Relaxed structures from a DFT study of Re on Ga's site in GaN (P63mc)

They can include metastable forms and reference structures, such as a clean host or a free molecule. Learned potentials proposed many of the starting structures, and made any amorphous part.

A periodic cell (Ga149N150Re, charge +2, net moment 2 μB), relaxed in r2SCAN:
300
Lattice="15.919 0 0 -7.9595 13.7863 0 0 0 15.5531" pbc="T T T"
Ga 6.379 1.84 0.001
Ga 9.538 1.84 0.001
Ga 3.252 1.865 0.023
Ga 12.664 1.865 0.023
Ga -1.651 4.642 0.023
Ga 1.648 4.642 0.023
Ga 4.793 4.606 0.002
Ga 7.958 4.598 0
Ga 11.124 4.606 0.002
Ga -3.193 7.363 0.001
Ga -0.001 7.365 0.006
Ga 3.19 7.363 0.001
Ga 6.368 7.352 0
Ga 9.548 7.352 0
Ga -4.773 10.098 0.001
Ga -1.591 10.111 0.001
Ga 1.588 10.112 0.001
Ga 4.77 10.098 0.001
Ga 7.958 10.089 0.002
Ga -6.357 12.794 0.023
Ga 6.354 12.794 0.023
Ga -3.175 12.861 0.006
Ga -0.001 12.865 0.001
Ga 3.172 12.861 0.006
N -0.001 1.838 1.885
N 3.185 1.84 1.956
N 6.366 1.839 1.951
N 9.55 1.839 1.951
N 12.731 1.84 1.956
N -1.597 4.597 1.956
N 1.594 4.597 1.956
N 4.774 4.595 1.952
N 7.958 4.596 1.951
N 11.143 4.595 1.952
N -3.186 7.353 1.951
N -0.001 7.352 1.954
N 3.183 7.353 1.951
N 6.366 7.353 1.951
N 9.55 7.353 1.951
N -4.778 10.11 1.951
N -1.594 10.11 1.952
N 1.591 10.11 1.952
N 4.775 10.11 1.951
N 7.958 10.111 1.952
N -6.369 12.864 1.956
N -3.186 12.868 1.954
N -0.001 12.868 1.952
N 3.183 12.868 1.954
N 6.367 12.864 1.956
Ga 1.637 0.892 2.615
Ga 4.791 0.913 2.604
Ga 7.958 0.917 2.596
Ga 11.125 0.913 2.604
Ga 14.279 0.892 2.615
Ga -0.001 3.73 2.615
Ga 3.194 3.683 2.61
Ga 6.37 3.678 2.596
Ga 9.546 3.678 2.596
Ga 12.722 3.683 2.61
Ga 4.777 6.437 2.596
Ga 7.958 6.434 2.594
Ga 11.139 6.437 2.596
Ga -1.597 6.452 2.604
Ga 1.594 6.452 2.604
Ga -3.183 9.192 2.596
Ga -0.001 9.196 2.596
Ga 3.181 9.192 2.596
Ga 6.365 9.187 2.596
Ga 9.551 9.187 2.596
Ga -4.763 11.937 2.604
Ga -1.589 11.946 2.596
Ga 1.586 11.946 2.596
Ga 4.761 11.937 2.604
Ga 7.958 11.935 2.61
N 1.585 0.922 4.542
N 4.773 0.919 4.549
N 7.958 0.919 4.545
N 11.144 0.919 4.549
N 14.331 0.922 4.542
N -0.001 3.671 4.542
N 6.366 3.676 4.545
N 9.55 3.676 4.545
N -1.593 6.432 4.549
N 1.59 6.432 4.549
N 4.774 6.434 4.545
N 7.958 6.434 4.544
N 11.142 6.434 4.545
N -3.185 9.191 4.545
N -0.001 9.191 4.545
N 3.182 9.191 4.545
N 6.366 9.192 4.545
N 9.55 9.192 4.545
N -4.778 11.95 4.549
N -1.594 11.949 4.545
N 1.591 11.948 4.545
N 4.775 11.95 4.549
N 3.182 3.676 4.551
N 12.734 3.676 4.551
N 7.958 11.949 4.551
Ga -0.001 1.838 5.198
Ga 3.189 1.841 5.194
Ga 6.369 1.84 5.188
Ga 9.547 1.84 5.188
Ga 12.727 1.841 5.194
Ga -1.599 4.6 5.194
Ga 1.596 4.6 5.194
Ga 4.78 4.599 5.189
Ga 7.958 4.597 5.186
Ga 11.136 4.599 5.189
Ga -3.188 7.355 5.188
Ga -0.001 7.357 5.19
Ga 3.185 7.355 5.188
Ga 6.367 7.352 5.186
Ga 9.549 7.352 5.186
Ga -4.777 10.107 5.188
Ga -1.593 10.11 5.187
Ga 1.59 10.11 5.187
Ga 4.774 10.107 5.188
Ga 7.958 10.103 5.189
Ga -6.368 12.861 5.194
Ga -3.182 12.865 5.19
Ga -0.001 12.867 5.187
Ga 3.179 12.865 5.19
Ga 6.365 12.861 5.194
N -0.001 1.838 7.145
N 3.181 1.837 7.142
N 6.366 1.839 7.139
N 9.55 1.839 7.139
N 12.736 1.838 7.142
N -1.592 4.595 7.142
N 1.589 4.595 7.142
N 4.774 4.596 7.139
N 7.958 4.596 7.137
N 11.142 4.596 7.139
N -3.185 7.353 7.139
N -0.001 7.353 7.14
N 3.183 7.353 7.139
N 6.366 7.353 7.137
N 9.55 7.353 7.137
N -4.777 10.11 7.139
N -1.593 10.11 7.138
N 1.591 10.11 7.138
N 4.775 10.11 7.139
N 7.958 10.11 7.139
N -6.369 12.869 7.142
N -3.185 12.867 7.14
N -0.001 12.868 7.138
N 3.182 12.867 7.14
N 6.366 12.869 7.142
Ga 1.593 0.918 7.781
Ga 4.779 0.918 7.776
Ga 7.958 0.918 7.776
Ga 11.138 0.918 7.776
Ga 14.323 0.918 7.781
Ga -0.001 3.68 7.781
Ga 3.186 3.679 7.776
Ga 6.368 3.677 7.776
Ga 9.548 3.677 7.776
Ga 12.73 3.679 7.776
Ga -1.594 6.438 7.776
Ga 1.591 6.438 7.776
Ga 4.776 6.435 7.776
Ga 7.958 6.434 7.776
Ga 11.141 6.435 7.777
Ga -3.184 9.192 7.776
Ga -0.001 9.193 7.776
Ga 3.181 9.192 7.776
Ga 6.366 9.189 7.777
Ga 9.551 9.189 7.777
Ga -4.773 11.945 7.776
Ga -1.591 11.947 7.776
Ga 1.588 11.947 7.776
Ga 4.771 11.945 7.776
Ga 7.958 11.944 7.776
N 1.591 0.919 9.743
N 4.776 0.919 9.731
N 7.958 0.919 9.729
N 11.14 0.919 9.731
N 14.325 0.919 9.743
N -0.001 3.678 9.743
N 3.184 3.678 9.732
N 6.367 3.677 9.73
N 9.549 3.677 9.73
N 12.732 3.678 9.732
N -1.594 6.436 9.731
N 1.591 6.436 9.731
N 4.775 6.434 9.73
N 7.958 6.434 9.729
N 11.142 6.434 9.73
N -3.185 9.191 9.729
N -0.001 9.192 9.729
N 3.182 9.191 9.729
N 6.366 9.191 9.73
N 9.55 9.191 9.73
N -4.776 11.947 9.731
N -1.593 11.948 9.729
N 1.59 11.948 9.729
N 4.773 11.947 9.731
N 7.958 11.946 9.732
Ga -0.001 1.838 10.352
Ga 3.193 1.842 10.357
Ga 6.37 1.84 10.364
Ga 9.546 1.84 10.364
Ga 12.723 1.842 10.357
Ga -1.602 4.603 10.357
Ga 1.599 4.603 10.357
Ga 4.78 4.599 10.365
Ga 7.958 4.597 10.366
Ga 11.136 4.599 10.365
Ga -3.188 7.356 10.364
Ga -0.001 7.357 10.364
Ga 3.185 7.356 10.364
Ga 6.368 7.352 10.365
Ga 9.549 7.352 10.366
Ga -4.776 10.106 10.364
Ga -1.593 10.11 10.365
Ga 1.59 10.111 10.365
Ga 4.773 10.106 10.364
Ga 7.958 10.103 10.365
Ga -6.366 12.856 10.357
Ga -3.181 12.865 10.364
Ga -0.001 12.867 10.365
Ga 3.179 12.865 10.364
Ga 6.364 12.856 10.357
N -0.001 1.838 12.349
N 3.189 1.842 12.325
N 6.367 1.84 12.321
N 9.549 1.84 12.321
N 12.727 1.842 12.325
N -1.6 4.6 12.325
N 1.597 4.6 12.325
N 4.776 4.596 12.322
N 7.958 4.596 12.321
N 11.141 4.596 12.322
N -3.187 7.353 12.321
N -0.001 7.354 12.321
N 3.184 7.353 12.321
N 6.367 7.353 12.321
N 9.549 7.353 12.321
N -4.777 10.109 12.321
N -1.593 10.11 12.32
N 1.59 10.11 12.32
N 4.775 10.109 12.321
N 7.958 10.109 12.322
N -6.368 12.86 12.325
N -3.185 12.867 12.321
N -0.001 12.867 12.32
N 3.182 12.867 12.321
N 6.366 12.86 12.325
Ga 1.614 0.906 12.886
Ga 14.302 0.906 12.886
Ga -0.001 3.704 12.886
Ga 4.788 0.914 12.952
Ga 7.958 0.917 12.955
Ga 11.128 0.914 12.952
Ga 3.193 3.683 12.954
Ga 6.37 3.677 12.957
Ga 9.546 3.677 12.957
Ga 12.723 3.683 12.954
Ga -1.596 6.448 12.952
Ga 1.593 6.448 12.952
Ga 4.777 6.437 12.957
Ga 7.958 6.434 12.958
Ga 11.139 6.437 12.957
Ga -3.183 9.192 12.955
Ga -0.001 9.195 12.957
Ga 3.181 9.192 12.955
Ga 6.365 9.187 12.957
Ga 9.551 9.187 12.957
Ga -4.766 11.939 12.952
Ga -1.59 11.946 12.957
Ga 1.587 11.946 12.957
Ga 4.763 11.939 12.952
Ga 7.958 11.936 12.954
N 1.585 0.923 14.922
N 4.776 0.914 14.91
N 7.958 0.916 14.91
N 11.14 0.914 14.91
N 14.332 0.923 14.922
N -0.001 3.67 14.922
N 3.183 3.677 14.914
N 6.367 3.674 14.912
N 9.55 3.674 14.912
N 12.733 3.677 14.914
N -1.59 6.438 14.91
N 1.587 6.438 14.91
N 4.773 6.435 14.912
N 7.958 6.434 14.912
N 11.144 6.435 14.912
N -3.182 9.193 14.91
N -0.001 9.192 14.912
N 3.179 9.193 14.91
N 6.364 9.192 14.912
N 9.552 9.192 14.912
N -4.772 11.949 14.91
N -1.593 11.948 14.912
N 1.59 11.948 14.912
N 4.769 11.949 14.91
N 7.958 11.948 14.914
Re -0.001 1.838 15.494

A periodic cell (Ga149N150Re, charge +1, net moment 1 μB), relaxed in r2SCAN:
300
Lattice="15.919 0 0 -7.9595 13.7863 0 0 0 15.5531" pbc="T T T"
Ga 6.38 1.841 0.003
Ga 9.537 1.841 0.003
Ga 3.251 1.861 0.027
Ga 12.666 1.861 0.027
Ga -1.613 4.62 0.021
Ga 1.612 4.621 0.021
Ga 4.784 4.604 0.003
Ga 7.959 4.599 0.001
Ga 11.134 4.604 0.003
Ga -3.187 7.355 0.001
Ga -0.001 7.356 0.002
Ga 3.186 7.355 0.001
Ga 6.368 7.353 0.001
Ga 9.549 7.353 0.001
Ga -4.77 10.098 0.002
Ga -1.59 10.109 0.001
Ga 1.589 10.109 0.001
Ga 4.768 10.098 0.002
Ga 7.959 10.099 0.002
Ga -6.347 12.808 0.02
Ga 6.346 12.808 0.02
Ga -3.174 12.863 0.004
Ga -0.001 12.865 0.001
Ga 3.172 12.863 0.004
N -0.001 1.842 1.89
N 3.188 1.839 1.964
N 6.368 1.839 1.955
N 9.55 1.839 1.955
N 12.73 1.839 1.964
N -1.597 4.597 1.96
N 1.595 4.597 1.96
N 4.775 4.596 1.954
N 7.959 4.596 1.953
N 11.142 4.596 1.954
N -3.184 7.352 1.953
N -0.001 7.352 1.954
N 3.183 7.352 1.953
N 6.367 7.353 1.953
N 9.551 7.353 1.953
N -4.776 10.109 1.954
N -1.592 10.109 1.953
N 1.591 10.109 1.953
N 4.774 10.109 1.954
N 7.959 10.11 1.953
N -6.365 12.86 1.956
N -3.184 12.867 1.955
N -0.001 12.868 1.953
N 3.182 12.867 1.955
N 6.364 12.86 1.956
Ga 1.598 0.909 2.592
Ga 4.784 0.916 2.604
Ga 7.959 0.918 2.596
Ga 11.134 0.915 2.604
Ga 14.32 0.909 2.592
Ga -0.001 3.684 2.587
Ga 3.188 3.681 2.606
Ga 6.369 3.678 2.595
Ga 9.549 3.678 2.595
Ga 12.729 3.681 2.606
Ga -1.593 6.44 2.6
Ga 1.592 6.44 2.6
Ga 4.776 6.435 2.595
Ga 7.959 6.434 2.594
Ga 11.142 6.435 2.595
Ga -3.183 9.19 2.595
Ga -0.001 9.192 2.594
Ga 3.181 9.19 2.595
Ga 6.366 9.189 2.595
Ga 9.552 9.189 2.595
Ga -4.767 11.942 2.602
Ga -1.59 11.946 2.595
Ga 1.588 11.946 2.595
Ga 4.765 11.942 2.602
Ga 7.959 11.941 2.603
N 1.587 0.922 4.538
N 7.959 0.919 4.547
N 14.331 0.922 4.538
N -0.001 3.673 4.54
N 6.367 3.677 4.546
N 9.551 3.677 4.546
N -1.592 6.433 4.549
N 1.591 6.434 4.549
N 4.775 6.434 4.546
N 7.959 6.434 4.545
N 11.142 6.434 4.546
N -3.185 9.191 4.546
N -0.001 9.191 4.545
N 3.183 9.191 4.546
N 6.367 9.192 4.546
N 9.551 9.192 4.546
N -4.776 11.949 4.549
N -1.592 11.948 4.546
N 1.591 11.948 4.546
N 4.775 11.949 4.549
N 7.959 11.949 4.549
N 4.775 0.919 4.551
N 11.142 0.919 4.551
N 3.183 3.677 4.552
N 12.734 3.677 4.552
Ga -0.001 1.841 5.19
Ga 3.184 1.839 5.187
Ga 6.369 1.84 5.188
Ga 9.549 1.84 5.188
Ga 12.734 1.839 5.187
Ga -1.592 4.596 5.187
Ga 1.59 4.596 5.187
Ga 4.778 4.598 5.188
Ga 7.959 4.597 5.186
Ga 11.14 4.598 5.188
Ga -3.186 7.353 5.187
Ga -0.001 7.355 5.187
Ga 3.184 7.353 5.187
Ga 6.368 7.353 5.185
Ga 9.55 7.353 5.185
Ga -4.776 10.108 5.187
Ga -1.592 10.11 5.186
Ga 1.591 10.11 5.186
Ga 4.775 10.108 5.187
Ga 7.959 10.107 5.187
Ga -6.368 12.868 5.187
Ga -3.182 12.866 5.189
Ga -0.001 12.867 5.186
Ga 3.18 12.866 5.189
Ga 6.367 12.868 5.187
N -0.001 1.838 7.143
N 3.181 1.837 7.14
N 6.367 1.839 7.139
N 9.55 1.839 7.139
N 12.737 1.837 7.14
N -1.591 4.595 7.141
N 1.589 4.595 7.141
N 4.776 4.596 7.139
N 7.959 4.596 7.138
N 11.142 4.596 7.139
N -3.185 7.353 7.138
N -0.001 7.353 7.139
N 3.184 7.353 7.138
N 6.367 7.353 7.138
N 9.551 7.353 7.138
N -4.777 10.11 7.138
N -1.592 10.11 7.138
N 1.591 10.11 7.138
N 4.775 10.11 7.138
N 7.959 10.11 7.138
N -6.368 12.87 7.14
N -3.184 12.867 7.139
N -0.001 12.867 7.138
N 3.182 12.867 7.139
N 6.367 12.87 7.14
Ga 1.591 0.92 7.782
Ga 4.777 0.918 7.774
Ga 7.959 0.919 7.776
Ga 11.14 0.918 7.774
Ga 14.326 0.92 7.782
Ga -0.001 3.677 7.781
Ga 3.185 3.678 7.773
Ga 6.368 3.677 7.777
Ga 9.55 3.677 7.777
Ga 12.733 3.678 7.773
Ga -1.593 6.436 7.775
Ga 1.591 6.436 7.775
Ga 4.776 6.435 7.777
Ga 7.959 6.434 7.776
Ga 11.142 6.435 7.776
Ga -3.184 9.191 7.776
Ga -0.001 9.192 7.776
Ga 3.182 9.191 7.776
Ga 6.367 9.19 7.776
Ga 9.551 9.19 7.776
Ga -4.774 11.947 7.775
Ga -1.591 11.947 7.777
Ga 1.59 11.947 7.777
Ga 4.773 11.947 7.775
Ga 7.959 11.946 7.773
N 1.59 0.92 9.744
N 4.778 0.918 9.728
N 7.959 0.918 9.729
N 11.14 0.918 9.728
N 14.327 0.92 9.744
N -0.001 3.674 9.743
N 3.186 3.678 9.728
N 6.368 3.677 9.73
N 9.55 3.677 9.73
N 12.732 3.678 9.728
N -1.593 6.435 9.728
N 1.591 6.435 9.728
N 4.776 6.434 9.73
N 7.959 6.434 9.73
N 11.142 6.434 9.73
N -3.184 9.191 9.729
N -0.001 9.191 9.73
N 3.182 9.191 9.729
N 6.367 9.191 9.73
N 9.551 9.191 9.73
N -4.774 11.947 9.729
N -1.592 11.948 9.73
N 1.591 11.948 9.73
N 4.773 11.947 9.729
N 7.959 11.946 9.729
Ga -0.001 1.839 10.374
Ga 3.194 1.843 10.358
Ga 6.37 1.84 10.365
Ga 9.548 1.84 10.365
Ga 12.724 1.843 10.358
Ga -1.599 4.601 10.361
Ga 1.598 4.601 10.361
Ga 4.779 4.598 10.367
Ga 7.959 4.597 10.368
Ga 11.139 4.598 10.367
Ga -3.186 7.354 10.365
Ga -0.001 7.354 10.366
Ga 3.184 7.354 10.365
Ga 6.368 7.353 10.367
Ga 9.55 7.353 10.367
Ga -4.775 10.107 10.365
Ga -1.592 10.11 10.367
Ga 1.591 10.11 10.367
Ga 4.774 10.107 10.365
Ga 7.959 10.106 10.366
Ga -6.366 12.858 10.358
Ga -3.182 12.866 10.365
Ga -0.001 12.867 10.367
Ga 3.18 12.866 10.365
Ga 6.365 12.858 10.358
N 3.197 1.844 12.317
N 6.37 1.84 12.32
N 9.547 1.84 12.32
N 12.72 1.844 12.317
N -1.602 4.601 12.317
N 1.601 4.601 12.317
N 4.777 4.597 12.322
N 7.959 4.597 12.322
N 11.141 4.597 12.322
N -3.186 7.353 12.32
N -0.001 7.352 12.321
N 3.185 7.353 12.32
N 6.368 7.354 12.321
N 9.55 7.354 12.321
N -4.775 10.107 12.32
N -1.592 10.109 12.321
N 1.591 10.109 12.321
N 4.774 10.107 12.32
N 7.959 10.11 12.323
N -6.365 12.856 12.319
N -3.183 12.868 12.322
N -0.001 12.867 12.321
N 3.182 12.868 12.322
N 6.364 12.856 12.319
N -0.001 1.835 12.374
Ga 1.628 0.902 12.905
Ga 14.29 0.902 12.905
Ga -0.001 3.713 12.931
Ga 4.789 0.917 12.956
Ga 7.959 0.918 12.958
Ga 11.129 0.917 12.956
Ga 3.19 3.682 12.96
Ga 6.37 3.678 12.96
Ga 9.548 3.678 12.96
Ga 12.728 3.682 12.96
Ga -1.596 6.441 12.955
Ga 1.594 6.441 12.955
Ga 4.777 6.436 12.959
Ga 7.959 6.435 12.96
Ga 11.141 6.436 12.959
Ga -3.183 9.19 12.958
Ga -0.001 9.192 12.959
Ga 3.181 9.19 12.958
Ga 6.366 9.189 12.958
Ga 9.552 9.189 12.958
Ga -4.766 11.939 12.955
Ga -1.589 11.946 12.959
Ga 1.588 11.946 12.959
Ga 4.765 11.939 12.955
Ga 7.959 11.943 12.956
N 1.66 0.899 14.904
N 4.791 0.915 14.912
N 7.959 0.916 14.912
N 11.127 0.915 14.912
N 14.258 0.899 14.905
N -0.001 3.693 14.905
N 3.183 3.68 14.917
N 6.368 3.677 14.914
N 9.55 3.677 14.914
N 12.735 3.68 14.917
N -1.592 6.436 14.911
N 1.591 6.436 14.911
N 4.775 6.437 14.913
N 7.959 6.435 14.913
N 11.143 6.437 14.913
N -3.181 9.189 14.912
N -0.001 9.189 14.913
N 3.179 9.189 14.912
N 6.366 9.193 14.913
N 9.552 9.193 14.913
N -4.764 11.94 14.911
N -1.591 11.946 14.913
N 1.589 11.946 14.913
N 4.763 11.94 14.911
N 7.959 11.955 14.914
Re -0.001 1.757 15.399

A periodic cell (Ga149N150Re, charge +2, net moment 2 μB), relaxed in HSEsol:
300
Lattice="15.8109 0 0 -7.9054 13.6926 0 0 0 15.4283" pbc="T T T"
Ga 6.335 1.827 0
Ga 9.473 1.827 0
Ga 3.23 1.852 0.023
Ga 12.578 1.852 0.023
Ga -1.64 4.611 0.023
Ga 1.637 4.611 0.023
Ga 4.76 4.575 0.001
Ga 11.048 4.575 0.001
Ga -3.171 7.313 0
Ga -0.001 7.315 0.004
Ga 3.168 7.313 0
Ga -4.74 10.03 0
Ga -1.58 10.043 -0.001
Ga 1.577 10.043 -0.001
Ga 4.737 10.03 0
Ga 7.904 10.021 0.001
Ga -6.314 12.707 0.023
Ga 6.311 12.707 0.023
Ga -3.153 12.774 0.004
Ga -0.001 12.777 -0.001
Ga 3.15 12.774 0.004
N -0.001 1.826 1.861
N 3.163 1.828 1.942
N 6.323 1.827 1.936
N 9.485 1.827 1.936
N 12.645 1.828 1.942
N -1.585 4.565 1.942
N 1.583 4.565 1.942
N 4.741 4.564 1.937
N 7.904 4.565 1.936
N 11.067 4.564 1.937
N -3.164 7.302 1.936
N -0.001 7.302 1.939
N 3.161 7.302 1.936
N 6.323 7.303 1.936
N 9.485 7.303 1.936
N -4.746 10.041 1.936
N -1.583 10.041 1.937
N 1.58 10.041 1.937
N 4.743 10.041 1.936
N 7.904 10.043 1.937
N -6.327 12.777 1.942
N -3.165 12.781 1.939
N -0.001 12.781 1.937
N 3.162 12.781 1.939
N 6.324 12.777 1.942
Ga 1.623 0.888 2.591
Ga 4.758 0.907 2.582
Ga 7.904 0.911 2.574
Ga 11.05 0.907 2.582
Ga 14.185 0.888 2.591
Ga -0.001 3.702 2.591
Ga 3.172 3.658 2.589
Ga 6.327 3.653 2.574
Ga 9.481 3.653 2.574
Ga 12.636 3.658 2.589
Ga -1.586 6.407 2.582
Ga 1.583 6.407 2.582
Ga 4.745 6.393 2.574
Ga 7.904 6.39 2.572
Ga 11.063 6.393 2.574
Ga -3.162 9.129 2.574
Ga -0.001 9.133 2.574
Ga 3.159 9.13 2.574
Ga 6.322 9.125 2.574
Ga 9.486 9.125 2.574
Ga -4.732 11.856 2.582
Ga -1.578 11.865 2.574
Ga 1.576 11.865 2.574
Ga 4.729 11.856 2.582
Ga 7.904 11.854 2.589
N 1.574 0.916 4.506
N 4.74 0.913 4.513
N 7.904 0.913 4.509
N 11.068 0.913 4.513
N 14.234 0.916 4.506
N -0.001 3.645 4.506
N 3.16 3.651 4.516
N 6.322 3.651 4.509
N 9.486 3.651 4.509
N 12.648 3.651 4.516
N -1.582 6.388 4.513
N 1.579 6.388 4.513
N 4.741 6.39 4.509
N 7.904 6.39 4.508
N 11.067 6.39 4.509
N -3.164 9.129 4.509
N -0.001 9.128 4.509
N 3.161 9.129 4.509
N 6.323 9.129 4.509
N 9.485 9.129 4.509
N -4.746 11.869 4.513
N -1.583 11.867 4.509
N 1.58 11.867 4.509
N 4.743 11.869 4.513
N 7.904 11.868 4.516
Ga 6.326 1.827 5.146
Ga 9.482 1.827 5.146
Ga 4.747 4.568 5.147
Ga 7.904 4.566 5.143
Ga 11.061 4.568 5.147
Ga -3.166 7.305 5.146
Ga -0.001 7.307 5.147
Ga 3.164 7.305 5.146
Ga 6.324 7.302 5.143
Ga 9.484 7.302 5.143
Ga -4.745 10.038 5.146
Ga -1.582 10.042 5.144
Ga 1.579 10.042 5.144
Ga 4.742 10.038 5.146
Ga 7.904 10.035 5.147
Ga -3.16 12.778 5.148
Ga -0.001 12.78 5.144
Ga 3.158 12.778 5.147
Ga -0.001 1.826 5.158
Ga 3.166 1.828 5.152
Ga 12.642 1.828 5.152
Ga -1.587 4.568 5.152
Ga 1.584 4.568 5.152
Ga -6.325 12.774 5.152
Ga 6.322 12.774 5.152
N -0.001 1.826 7.091
N 3.159 1.825 7.087
N 6.323 1.826 7.082
N 9.485 1.826 7.082
N 12.65 1.825 7.087
N -1.58 4.563 7.087
N 1.578 4.563 7.087
N 4.742 4.564 7.083
N 7.904 4.564 7.08
N 11.066 4.564 7.083
N -3.164 7.303 7.082
N -0.001 7.303 7.083
N 3.161 7.303 7.082
N 6.323 7.303 7.08
N 9.485 7.303 7.08
N -4.745 10.042 7.082
N -1.583 10.041 7.081
N 1.58 10.041 7.081
N 4.742 10.042 7.082
N 7.904 10.042 7.083
N -6.326 12.782 7.087
N -3.164 12.78 7.083
N -0.001 12.78 7.081
N 3.161 12.78 7.083
N 6.323 12.782 7.087
Ga 1.582 0.912 7.721
Ga 4.746 0.911 7.713
Ga 7.904 0.912 7.712
Ga 11.062 0.911 7.713
Ga 14.226 0.912 7.721
Ga -0.001 3.654 7.721
Ga 3.164 3.654 7.713
Ga 6.325 3.652 7.713
Ga 9.483 3.652 7.713
Ga 12.644 3.654 7.713
Ga -1.583 6.395 7.713
Ga 1.58 6.395 7.713
Ga 4.743 6.392 7.713
Ga 7.904 6.39 7.712
Ga 11.065 6.392 7.713
Ga -3.163 9.129 7.712
Ga -0.001 9.131 7.712
Ga 3.16 9.129 7.712
Ga 6.322 9.127 7.713
Ga 9.486 9.127 7.713
Ga -4.741 11.864 7.713
Ga -1.581 11.866 7.712
Ga 1.578 11.866 7.712
Ga 4.738 11.864 7.713
Ga 7.904 11.863 7.713
N 1.58 0.913 9.669
N 4.744 0.912 9.654
N 7.904 0.912 9.652
N 11.065 0.912 9.654
N 14.228 0.913 9.669
N -0.001 3.652 9.669
N 3.162 3.653 9.656
N 6.323 3.651 9.653
N 9.485 3.652 9.653
N 12.646 3.653 9.656
N -1.583 6.392 9.654
N 1.58 6.392 9.654
N 4.742 6.391 9.653
N 7.904 6.39 9.651
N 11.066 6.391 9.653
N -3.163 9.129 9.652
N -0.001 9.129 9.652
N 3.16 9.129 9.652
N 6.323 9.128 9.653
N 9.485 9.128 9.653
N -4.743 11.866 9.654
N -1.582 11.867 9.652
N 1.579 11.867 9.652
N 4.74 11.866 9.654
N 7.904 11.865 9.656
Ga -0.001 1.826 10.273
Ga 3.172 1.829 10.274
Ga 6.327 1.827 10.28
Ga 9.481 1.827 10.28
Ga 12.636 1.829 10.274
Ga -1.591 4.573 10.274
Ga 1.588 4.572 10.274
Ga 4.748 4.568 10.281
Ga 7.904 4.566 10.281
Ga 11.06 4.568 10.281
Ga -3.167 7.306 10.28
Ga -0.001 7.308 10.28
Ga 3.164 7.306 10.28
Ga 6.324 7.302 10.281
Ga 9.484 7.302 10.281
Ga -4.744 10.037 10.28
Ga -1.582 10.042 10.281
Ga 1.579 10.042 10.281
Ga 4.741 10.037 10.28
Ga 7.904 10.034 10.281
Ga -6.323 12.768 10.274
Ga -3.16 12.778 10.28
Ga -0.001 12.779 10.281
Ga 3.157 12.778 10.28
Ga 6.32 12.768 10.274
N 3.168 1.829 12.228
N 6.324 1.827 12.222
N 9.484 1.827 12.222
N 12.64 1.829 12.228
N -1.589 4.569 12.228
N 1.586 4.569 12.228
N 4.743 4.565 12.224
N 7.904 4.565 12.222
N 11.065 4.565 12.224
N -3.165 7.304 12.222
N -0.001 7.304 12.223
N 3.163 7.304 12.222
N 6.324 7.303 12.222
N 9.484 7.303 12.222
N -4.745 10.04 12.222
N -1.583 10.041 12.222
N 1.58 10.041 12.222
N 4.742 10.04 12.222
N 7.904 10.04 12.224
N -6.325 12.772 12.228
N -3.163 12.78 12.223
N -0.001 12.78 12.222
N 3.16 12.78 12.223
N 6.322 12.772 12.228
N -0.001 1.826 12.258
Ga 1.605 0.898 12.783
Ga 4.756 0.908 12.847
Ga 7.904 0.911 12.85
Ga 11.052 0.908 12.847
Ga 14.203 0.898 12.783
Ga -0.001 3.681 12.783
Ga 3.172 3.658 12.849
Ga 12.636 3.658 12.849
Ga -1.585 6.405 12.847
Ga 1.582 6.405 12.847
Ga -3.162 9.13 12.85
Ga 3.159 9.13 12.85
Ga -4.733 11.857 12.847
Ga 4.73 11.857 12.847
Ga 7.904 11.854 12.849
Ga 6.327 3.653 12.851
Ga 9.481 3.653 12.851
Ga 4.745 6.393 12.851
Ga 7.904 6.39 12.852
Ga 11.063 6.393 12.851
Ga -0.001 9.133 12.852
Ga 6.322 9.125 12.851
Ga 9.486 9.124 12.851
Ga -1.579 11.865 12.852
Ga 1.576 11.865 12.852
N 1.573 0.917 14.804
N 4.744 0.908 14.791
N 7.904 0.909 14.791
N 11.064 0.908 14.791
N 14.235 0.917 14.804
N -0.001 3.644 14.805
N 6.323 3.649 14.793
N 9.485 3.649 14.793
N 3.161 3.652 14.796
N 12.647 3.652 14.796
N -1.579 6.395 14.791
N 1.576 6.395 14.791
N 4.74 6.392 14.793
N 7.904 6.39 14.793
N 11.068 6.391 14.793
N -3.16 9.13 14.791
N -0.001 9.129 14.793
N 3.158 9.131 14.791
N 6.321 9.13 14.793
N 9.487 9.13 14.793
N -4.739 11.868 14.791
N -1.582 11.867 14.793
N 1.579 11.867 14.793
N 4.736 11.868 14.791
N 7.904 11.867 14.796
Re -0.001 1.826 15.359
Ga 7.904 4.567 15.427
Ga 6.325 7.302 15.427
Ga 9.483 7.302 15.427
